Relaxed structures from a DFT study of interstitial N in C (Fd-3m)

They can include metastable forms, forms that only their symmetry keeps from distorting, and reference structures, such as a clean host or a free molecule. Many lattices were held, and may come from another functional. Learned potentials proposed many of the starting structures, and made any amorphous part.

A supercell with the defect (216 C and 1 N atoms, net moment 1 μB), relaxed in HSE06:
217
Lattice="0 0 10.6793 0 -10.6793 0 10.6793 0 0" pbc="T T T"
C 0.432 -10.246 0.441
C 4.011 -10.249 0.439
C 7.577 -10.241 0.444
C 2.211 -8.515 0.431
C 5.822 -8.506 0.442
C 9.344 -8.455 0.446
C 4.054 -6.896 0.396
C 7.563 -6.675 0.444
C 9.347 -4.895 0.445
C 2.194 -4.661 0.414
C 0.407 -3.063 0.442
C 4.019 -3.054 0.43
C 7.565 -3.115 0.446
C 2.219 -1.32 0.439
C 5.798 -1.323 0.441
C 9.332 -1.328 0.444
C 0.461 -6.681 0.467
C 5.768 -4.891 0.465
C 3.115 -9.379 1.335
C 6.697 -9.368 1.333
C 10.212 -9.368 1.337
C 1.285 -7.664 1.345
C 4.945 -7.664 1.325
C 8.455 -7.563 1.335
C 3.115 -6.401 1.335
C 6.668 -5.785 1.334
C 10.242 -5.785 1.335
N 3.114 -5.129 1.336
C 8.454 -4.006 1.335
C 1.283 -3.905 1.325
C 4.947 -3.905 1.344
C 3.115 -2.189 1.335
C 6.697 -2.202 1.336
C 10.212 -2.202 1.333
C 1.325 -0.445 1.335
C 4.904 -0.445 1.335
C 8.454 -0.445 1.335
C 2.219 -10.249 2.231
C 5.798 -10.246 2.228
C 9.332 -10.241 2.226
C 0.408 -8.506 2.228
C 4.019 -8.515 2.239
C 7.565 -8.455 2.223
C 5.769 -6.68 2.203
C 9.346 -6.675 2.225
C 0.462 -4.891 2.205
C 7.562 -4.895 2.225
C 2.21 -3.053 2.239
C 5.822 -3.063 2.227
C 9.344 -3.115 2.224
C 0.431 -1.323 2.229
C 4.01 -1.32 2.23
C 7.577 -1.328 2.225
C 2.176 -6.896 2.274
C 4.035 -4.661 2.255
C 1.323 -9.371 3.127
C 4.905 -9.371 3.125
C 8.452 -9.343 3.117
C 6.666 -7.562 3.111
C 10.23 -7.574 3.113
C 1.367 -5.809 3.082
C 4.854 -5.764 3.074
C 8.454 -5.785 3.114
C 6.678 -3.995 3.112
C 10.243 -4.008 3.111
C 1.325 -2.198 3.125
C 4.906 -2.198 3.126
C 8.457 -2.227 3.117
C 3.115 -0.445 3.124
C 6.685 -0.446 3.119
C 10.224 -0.444 3.12
C 3.105 -7.664 3.165
C 3.124 -3.905 3.167
C 0.436 -10.244 4.014
C 4.008 -10.246 4.018
C 7.566 -10.232 4.007
C 2.222 -8.506 4.042
C 5.784 -8.457 4.004
C 9.341 -8.454 4.008
C 0.454 -6.68 3.996
C 3.983 -6.68 3.989
C 7.56 -6.673 4.001
C 2.245 -4.891 3.988
C 5.77 -4.886 3.99
C 9.349 -4.897 4.002
C 0.446 -3.113 4.004
C 4.007 -3.063 4.042
C 7.568 -3.115 4.007
C 2.221 -1.323 4.018
C 5.793 -1.326 4.013
C 9.342 -1.338 4.007
C 3.113 -9.368 4.917
C 6.676 -9.343 4.896
C 10.231 -9.344 4.898
C 1.336 -7.574 4.899
C 4.891 -7.562 4.886
C 8.452 -7.563 4.894
C 3.114 -5.785 4.887
C 6.666 -5.782 4.886
C 10.24 -5.788 4.889
C 1.338 -4.008 4.886
C 4.892 -3.995 4.898
C 8.457 -4.006 4.894
C 3.116 -2.202 4.917
C 6.678 -2.225 4.898
C 10.233 -2.227 4.896
C 1.33 -0.444 4.905
C 4.899 -0.446 4.905
C 8.454 -0.445 4.897
C 2.224 -10.241 5.797
C 5.787 -10.232 5.786
C 9.343 -10.234 5.786
C 0.442 -8.454 5.788
C 4.004 -8.455 5.785
C 7.565 -8.453 5.785
C 2.225 -6.675 5.783
C 5.781 -6.673 5.78
C 9.346 -6.674 5.783
C 0.448 -4.897 5.78
C 4.005 -4.895 5.782
C 7.562 -4.894 5.782
C 2.226 -3.115 5.785
C 5.787 -3.115 5.788
C 9.344 -3.117 5.785
C 0.442 -1.338 5.787
C 4.005 -1.328 5.797
C 7.566 -1.335 5.786
C 1.333 -9.343 6.677
C 4.897 -9.343 6.671
C 8.455 -9.343 6.674
C 3.115 -7.563 6.674
C 6.675 -7.563 6.672
C 10.235 -7.563 6.677
C 1.336 -5.785 6.675
C 4.894 -5.785 6.674
C 8.455 -5.785 6.674
C 3.115 -4.006 6.675
C 6.674 -4.006 6.677
C 10.235 -4.006 6.672
C 1.333 -2.227 6.672
C 4.897 -2.227 6.677
C 8.455 -2.226 6.674
C 3.115 -0.445 6.674
C 6.677 -0.445 6.674
C 10.232 -0.445 6.675
C 0.443 -10.232 7.563
C 4.006 -10.241 7.552
C 7.566 -10.234 7.563
C 2.226 -8.455 7.564
C 5.788 -8.454 7.561
C 9.345 -8.453 7.564
C 0.449 -6.673 7.57
C 4.005 -6.675 7.566
C 7.563 -6.674 7.566
C 2.225 -4.895 7.567
C 5.782 -4.897 7.569
C 9.347 -4.894 7.567
C 0.442 -3.115 7.561
C 4.004 -3.115 7.564
C 7.565 -3.117 7.564
C 2.224 -1.328 7.552
C 5.787 -1.338 7.562
C 9.343 -1.335 7.563
C 3.117 -9.368 8.432
C 4.894 -7.574 8.45
C 3.113 -2.202 8.432
C 1.33 -0.446 8.444
C 4.9 -0.444 8.444
C 6.678 -9.344 8.451
C 10.233 -9.343 8.453
C 1.338 -7.562 8.463
C 8.457 -7.563 8.454
C 3.115 -5.785 8.462
C 6.669 -5.788 8.46
C 10.243 -5.782 8.463
C 1.338 -3.995 8.451
C 4.891 -4.008 8.463
C 8.452 -4.006 8.455
C 6.676 -2.227 8.453
C 10.231 -2.225 8.451
C 8.455 -0.445 8.452
C 2.221 -10.246 9.331
C 5.794 -10.244 9.335
C 9.343 -10.232 9.342
C 0.446 -8.457 9.345
C 4.008 -8.506 9.307
C 7.569 -8.454 9.341
C 9.35 -6.673 9.348
C 7.561 -4.897 9.347
C 2.222 -3.063 9.307
C 5.784 -3.113 9.345
C 9.341 -3.115 9.342
C 0.436 -1.325 9.336
C 4.009 -1.323 9.331
C 7.567 -1.338 9.342
C 2.247 -6.681 9.36
C 5.776 -6.68 9.353
C 0.459 -4.886 9.359
C 3.985 -4.891 9.361
C 1.325 -9.371 10.224
C 4.907 -9.371 10.222
C 8.458 -9.343 10.232
C 3.125 -7.664 10.184
C 6.679 -7.574 10.236
C 10.243 -7.562 10.238
C 8.455 -5.785 10.235
C 6.666 -4.008 10.238
C 10.231 -3.995 10.237
C 3.105 -3.905 10.182
C 1.323 -2.198 10.223
C 4.905 -2.198 10.224
C 8.452 -2.227 10.232
C 3.115 -0.445 10.225
C 6.685 -0.444 10.229
C 10.224 -0.446 10.23
C 1.376 -5.765 10.275
C 4.863 -5.809 10.267
